Relaxed structures: C2/m TaSb2(10-1) on Fd-3m LaRh2(100)

4 cells of TaSb2(10-1) on 5 of LaRh2(100), with [010] along [001]; the film is strained by +3.9% and +1.8% in the plane and −1.3% along its normal. The learned potential PET-MAD placed the film on the substrate, for up to three pairs of terminations. DFT then relaxed up to 6 Å on each side of the interface, with the rest of the substrate held and the rest of the film rigid, and the same atoms of each slab alone.

The interface (35 La, 70 Rh, 48 Sb and 24 Ta atoms), relaxed in r2SCAN+rVV10:
177
Lattice="5.3938 5.3938 0 -16.1814 10.7876 0 0 0 38.4" pbc="T T F"
Rh -8.027 6.378 7.081
Rh -2.634 6.378 7.081
Rh 2.76 6.378 7.081
Rh -13.421 11.772 7.081
Rh -8.027 11.772 7.081
La -0.031 0.094 7.373
La -5.425 5.488 7.373
La -0.031 5.488 7.373
La -10.819 10.882 7.373
La -5.425 10.882 7.373
Rh 1.351 2.643 8.613
Rh -1.355 2.663 8.633
Rh -9.437 8.037 8.613
Rh -4.043 8.037 8.613
Rh 1.351 8.037 8.613
Rh -6.748 8.057 8.633
Rh -1.355 8.057 8.633
Rh -9.437 13.43 8.613
Rh -12.142 13.451 8.633
Rh -6.748 13.451 8.633
La -2.712 5.227 9.509
La 2.682 5.227 9.509
La -13.5 10.621 9.509
La -8.106 10.621 9.509
La -2.712 10.621 9.509
Rh -0.004 1.339 10.438
Rh -5.39 4.075 10.422
Rh 0.004 4.075 10.422
Rh -5.398 6.732 10.438
Rh -0.004 6.732 10.438
Rh -10.784 9.469 10.422
Rh -5.39 9.469 10.422
Rh -10.791 12.126 10.438
Rh -5.398 12.126 10.438
Rh -10.784 14.863 10.422
La -2.701 2.604 11.411
La -8.095 7.997 11.411
La -2.701 7.997 11.411
La -13.489 13.391 11.411
La -8.095 13.391 11.411
Rh -6.742 5.394 12.377
Rh -4.045 5.394 12.377
Rh -1.348 5.394 12.377
Rh 1.349 5.394 12.377
Rh 4.045 5.394 12.377
Rh -14.833 10.788 12.377
Rh -12.136 10.788 12.377
Rh -9.439 10.788 12.377
Rh -6.742 10.788 12.377
Rh -4.045 10.788 12.377
La 0 2.697 13.331
La -10.788 8.091 13.331
La -5.394 8.091 13.331
La 0 8.091 13.331
La -10.788 13.485 13.331
Rh -2.697 4.045 14.284
Rh 2.697 4.045 14.284
Rh -8.091 6.742 14.284
Rh -2.697 6.742 14.284
Rh 2.697 6.742 14.284
Rh -13.485 9.439 14.284
Rh -8.091 9.439 14.284
Rh -2.697 9.439 14.284
Rh -13.485 12.136 14.284
Rh -8.091 12.136 14.284
La 0.017 5.344 15.237
La -5.308 5.38 15.227
La -10.79 10.786 15.243
La -5.486 10.772 15.228
La -0.019 0.036 15.303
Rh -12.123 8.126 16.146
Rh -6.717 8.098 16.105
Rh -9.434 8.176 16.115
Rh -4.025 2.728 16.193
Rh -1.325 8.05 16.203
Rh -4.044 8.052 16.162
Rh -9.511 13.435 16.178
Rh -12.206 13.482 16.204
Rh -1.375 2.719 16.295
Rh 1.311 2.678 16.294
La -2.582 10.643 16.961
La -2.587 5.318 17.154
La 2.649 5.494 17.192
La -13.55 10.344 17.25
La -8.184 11.195 17.466
Rh -5.345 12.074 17.847
Rh -5.405 6.651 18.029
Rh 0.116 6.721 18.006
Rh -5.324 3.958 18.119
Rh -5.416 9.415 18.051
Rh -10.944 12.057 18.053
Rh -0.071 1.26 18.197
Rh -10.778 9.361 18.175
Rh -10.882 14.703 18.154
Rh -0.094 3.899 18.438
La -7.993 8.045 18.662
La -13.606 13.3 18.93
La -3.136 8.148 19.128
La -2.792 2.807 19.623
Rh -3.848 10.891 19.771
Rh -3.75 5.478 20.012
Rh -14.563 10.387 20.031
Sb -9.582 13.091 20.126
Sb 4.121 5.2 20.19
Rh 1.493 5.377 20.192
Sb -1.061 6.087 20.194
La -6.265 12.917 20.202
Sb -6.43 5.058 20.297
Sb -11.895 10.744 20.25
Sb -6.133 9.703 20.694
Rh -8.984 10.205 20.95
Sb 0.303 3.338 21.253
Sb -8.757 7.508 21.604
Ta -15.469 11.49 21.951
Ta 3.065 3.317 22.072
Ta -6.03 7.266 22.081
Ta -3.504 10.004 22.115
Ta -4.207 5.035 22.466
Ta -1.378 7.979 22.457
Ta -13.508 9.31 22.471
Ta -10.855 12.127 22.482
Sb 1.492 7.541 22.703
Sb -7.998 11.785 22.885
Sb -10.653 9.234 23.014
Sb -1.387 5.003 23.095
Sb -10.776 14.681 23.721
Sb -3.92 7.744 23.823
Sb -13.377 11.866 23.819
Sb -6.694 5.096 23.876
Sb -0.561 1.684 24.462
Sb 2.115 4.364 24.486
Sb -7.229 8.384 24.489
Sb -4.616 11.107 24.491
Sb -0.646 7.187 25.127
Sb -3.427 4.38 25.178
Sb -10.068 11.293 25.162
Sb -7.398 13.919 25.168
Ta 2.183 6.98 25.678
Ta -9.924 8.401 25.717
Ta -7.252 11.052 25.711
Ta -0.533 4.317 25.755
Ta 1.655 2.166 26.372
Ta 4.352 4.863 26.372
Ta -7.784 6.211 26.372
Ta -5.087 8.908 26.372
Sb -4.971 6.088 26.932
Sb -2.274 8.784 26.932
Sb -14.41 10.133 26.932
Sb -11.713 12.83 26.932
Sb -0.986 2.094 27.645
Sb 1.711 4.791 27.645
Sb -7.728 8.836 27.645
Sb -5.031 11.533 27.645
Sb -1.609 5.412 28.219
Sb 1.088 8.109 28.219
Sb -11.049 9.457 28.219
Sb -8.352 12.154 28.219
Sb -7.114 5.531 29.252
Sb -4.417 8.228 29.252
Sb -13.856 12.274 29.252
Sb -11.159 14.97 29.252
Ta -4.174 5.284 29.528
Ta -1.477 7.981 29.528
Ta -13.613 9.329 29.528
Ta -10.916 12.026 29.528
Ta -2.072 3.177 30.027
Ta 0.625 5.874 30.027
Ta -8.815 9.92 30.027
Ta -6.118 12.617 30.027
Sb 0.612 3.189 30.892
Sb 3.309 5.886 30.892
Sb -8.827 7.235 30.892
Sb -6.13 9.932 30.892
Sb -2.007 5.814 31.425
Sb 0.69 8.511 31.425
Sb -11.446 9.86 31.425
Sb -8.749 12.556 31.425

The strained slab of C2/m TaSb2(10-1) alone (48 Sb and 24 Ta atoms), relaxed in r2SCAN+rVV10:
72
Lattice="5.3938 5.3938 0 -16.1814 10.7876 0 0 0 24" pbc="T T F"
Sb -6.304 4.611 6.627
Sb -3.607 7.308 6.627
Sb -13.046 11.354 6.627
Sb -10.349 14.051 6.627
Sb 0.499 3.205 7.125
Sb 3.195 5.902 7.125
Sb -8.941 7.25 7.125
Sb -6.244 9.947 7.126
Ta 0.501 0.507 7.952
Ta 3.198 3.204 7.952
Ta -6.242 7.249 7.952
Ta -3.545 9.946 7.952
Ta -4.135 5.134 8.476
Ta -1.438 7.831 8.476
Ta -13.574 9.18 8.476
Ta -10.877 11.877 8.476
Sb -1.198 4.904 8.797
Sb 1.498 7.601 8.797
Sb -10.637 8.95 8.797
Sb -7.94 11.647 8.797
Sb -6.742 5.049 9.807
Sb -4.045 7.746 9.807
Sb -13.483 11.792 9.807
Sb -10.786 14.489 9.807
Sb -0.564 1.571 10.405
Sb 2.133 4.268 10.405
Sb -7.306 8.313 10.405
Sb -4.609 11.01 10.405
Sb -3.395 4.396 11.117
Sb -0.698 7.093 11.117
Sb -10.138 11.138 11.117
Sb -7.441 13.835 11.117
Ta -0.547 4.247 11.635
Ta 2.15 6.944 11.635
Ta -9.986 8.293 11.635
Ta -7.289 10.989 11.635
Ta 1.617 2.091 12.315
Ta 4.314 4.788 12.315
Ta -7.822 6.136 12.315
Ta -5.126 8.833 12.315
Sb -5.01 6.013 12.876
Sb -2.313 8.71 12.876
Sb -14.449 10.058 12.876
Sb -11.752 12.755 12.876
Sb -1.024 2.019 13.588
Sb 1.673 4.716 13.588
Sb -7.767 8.761 13.588
Sb -5.07 11.458 13.588
Sb -1.648 5.337 14.163
Sb 1.049 8.034 14.163
Sb -11.087 9.382 14.163
Sb -8.39 12.079 14.163
Sb -7.152 5.457 15.195
Sb -4.455 8.154 15.195
Sb -13.895 12.199 15.195
Sb -11.198 14.896 15.195
Ta -4.212 5.209 15.471
Ta -1.516 7.906 15.471
Ta -13.652 9.255 15.471
Ta -10.955 11.952 15.471
Ta -2.111 3.103 15.971
Ta 0.586 5.8 15.971
Ta -8.853 9.845 15.971
Ta -6.156 12.542 15.971
Sb 0.574 3.115 16.836
Sb 3.271 5.812 16.836
Sb -8.865 7.16 16.836
Sb -6.168 9.857 16.836
Sb -2.046 5.74 17.369
Sb 0.651 8.437 17.369
Sb -11.485 9.785 17.369
Sb -8.788 12.482 17.369

The interface (35 La, 70 Rh, 48 Sb and 24 Ta atoms), relaxed in r2SCAN+rVV10:
177
Lattice="5.3938 5.3938 0 -16.1814 10.7876 0 0 0 38.4" pbc="T T F"
La -0.006 2.683 7.11
La -10.794 8.077 7.11
La -5.4 8.077 7.11
La -0.006 8.077 7.11
La -10.794 13.47 7.11
Rh -2.695 4.1 7.979
Rh 2.699 4.1 7.979
Rh -8.092 6.669 7.988
Rh -2.698 6.669 7.988
Rh 2.696 6.669 7.988
Rh -13.482 9.494 7.979
Rh -8.089 9.494 7.979
Rh -2.695 9.494 7.979
Rh -13.486 12.063 7.988
Rh -8.092 12.063 7.988
La -5.398 5.382 8.977
La -0.004 5.382 8.977
La -10.792 10.775 8.977
La -5.398 10.775 8.977
La -10.792 16.169 8.977
Rh -1.351 2.69 9.797
Rh 1.351 2.692 9.796
Rh -9.437 8.086 9.796
Rh -6.745 8.084 9.797
Rh -4.043 8.086 9.796
Rh -1.351 8.084 9.797
Rh 1.351 8.086 9.796
Rh -12.139 13.478 9.797
Rh -9.437 13.479 9.796
Rh -6.745 13.478 9.797
La -2.699 5.392 10.827
La 2.695 5.392 10.827
La -13.487 10.786 10.827
La -8.093 10.786 10.827
La -2.699 10.786 10.827
Rh 0.001 1.346 11.726
Rh -5.393 4.036 11.73
Rh 0.001 4.036 11.73
Rh -5.393 6.74 11.726
Rh 0.001 6.74 11.726
Rh -10.787 9.43 11.73
Rh -5.393 9.43 11.73
Rh -10.787 12.134 11.726
Rh -5.393 12.134 11.726
Rh -10.787 14.824 11.73
La -2.697 2.697 12.694
La 2.697 2.697 12.694
La -8.091 8.091 12.694
La -2.697 8.091 12.694
La -8.091 13.485 12.694
Rh -6.742 5.394 13.648
Rh -4.045 5.394 13.648
Rh -1.348 5.394 13.648
Rh 1.349 5.394 13.648
Rh 4.045 5.394 13.648
Rh -14.833 10.788 13.648
Rh -12.136 10.788 13.648
Rh -9.439 10.788 13.648
Rh -6.742 10.788 13.648
Rh -4.045 10.788 13.648
La -0.007 2.705 14.645
La -0.001 8.019 14.633
La -10.785 8.108 14.619
La -5.415 8.117 14.631
La -10.793 13.519 14.59
Rh 2.79 3.989 15.49
Rh -2.68 4.089 15.549
Rh -8.126 6.748 15.531
Rh -2.743 6.768 15.475
Rh 2.731 6.783 15.528
Rh -13.445 9.443 15.532
Rh -8.129 9.465 15.581
Rh -2.742 9.465 15.557
Rh -13.491 12.081 15.603
Rh -8.079 12.123 15.559
La -5.443 5.388 16.449
La -5.509 10.768 16.576
La -10.754 10.866 16.611
La 0.415 5.386 16.742
La 5.014 5.404 16.728
Rh -9.555 13.501 17.247
Rh 1.345 2.772 17.319
Rh -1.432 8.007 17.37
Rh -9.513 8.111 17.386
Rh -6.793 8.093 17.446
Rh 1.32 8.092 17.41
Rh -1.333 2.748 17.485
Rh -4.083 8.103 17.476
Rh -6.891 13.468 17.495
Rh -12.187 13.516 17.624
La -2.584 5.498 18.266
La -8.11 5.55 18.516
La -13.648 10.7 18.452
La -8.124 10.44 18.994
Rh -5.548 4.048 19.075
Rh -5.425 12.005 19.189
Rh -5.451 6.716 19.326
Rh 0.482 1.535 19.426
Rh 0.048 4.167 19.379
Rh -10.779 9.337 19.354
Rh -0.19 6.78 19.542
Rh -5.433 9.263 19.484
Rh 4.514 4.728 19.567
La -2.774 1.899 19.774
Sb 2.442 3.276 19.79
Rh -9.862 13.645 19.826
Sb -7.372 13.397 20.317
Sb -11.223 11.609 20.426
Sb -2.065 8.239 20.479
Sb -4.194 5.051 20.944
Sb -7.273 7.917 20.923
Sb -4.412 10.768 21.329
Sb -0.31 0.974 21.747
Sb 0.563 5.452 21.813
Ta -4.567 7.831 21.807
Ta -11.413 14.326 21.765
Ta -6.911 5.281 21.945
Ta -13.71 12.048 21.894
Ta -2.094 5.997 22.432
Ta 0.142 8.278 22.42
Ta -11.767 9.766 22.43
Ta -9.087 12.478 22.409
Sb -8.911 9.628 22.816
Sb -2.208 2.982 22.919
Sb -6.165 12.297 23.026
Sb -14.403 9.684 23.569
Sb -2.34 8.481 23.749
Sb -4.842 5.707 23.845
Sb -11.646 12.347 23.817
Sb 1.287 2.252 24.375
Sb 3.897 4.872 24.396
Sb -8.159 6.275 24.406
Sb -5.525 8.941 24.378
Sb 1.088 7.641 25.037
Sb -1.466 5.084 25.062
Sb -10.996 9.071 25.112
Sb -8.325 11.742 25.104
Ta -1.42 2.189 25.63
Ta -8.152 8.916 25.639
Ta 1.322 4.836 25.666
Ta -5.44 11.595 25.691
Ta -5.994 6.75 26.298
Ta -3.297 9.446 26.298
Ta -15.433 10.795 26.298
Ta -12.736 13.492 26.298
Sb -5.87 3.937 26.859
Sb -3.173 6.634 26.859
Sb -12.612 10.679 26.859
Sb -9.915 13.376 26.859
Sb 0.82 2.648 27.571
Sb 3.517 5.345 27.571
Sb -8.619 6.694 27.571
Sb -5.922 9.391 27.571
Sb -2.497 3.272 28.146
Sb 0.2 5.969 28.146
Sb -9.239 10.014 28.146
Sb -6.543 12.711 28.146
Sb -5.314 6.08 29.178
Sb -2.617 8.776 29.178
Sb -14.753 10.125 29.178
Sb -12.056 12.822 29.178
Ta -2.37 5.837 29.454
Ta 0.327 8.533 29.454
Ta -11.809 9.882 29.454
Ta -9.112 12.579 29.454
Ta -0.263 3.735 29.954
Ta 2.434 6.432 29.954
Ta -9.702 7.78 29.954
Ta -7.005 10.477 29.954
Sb -0.275 1.05 30.819
Sb 2.422 3.747 30.819
Sb -7.017 7.792 30.819
Sb -4.321 10.489 30.819
Sb -2.9 3.67 31.352
Sb -0.203 6.367 31.352
Sb -9.642 10.412 31.352
Sb -6.945 13.109 31.352
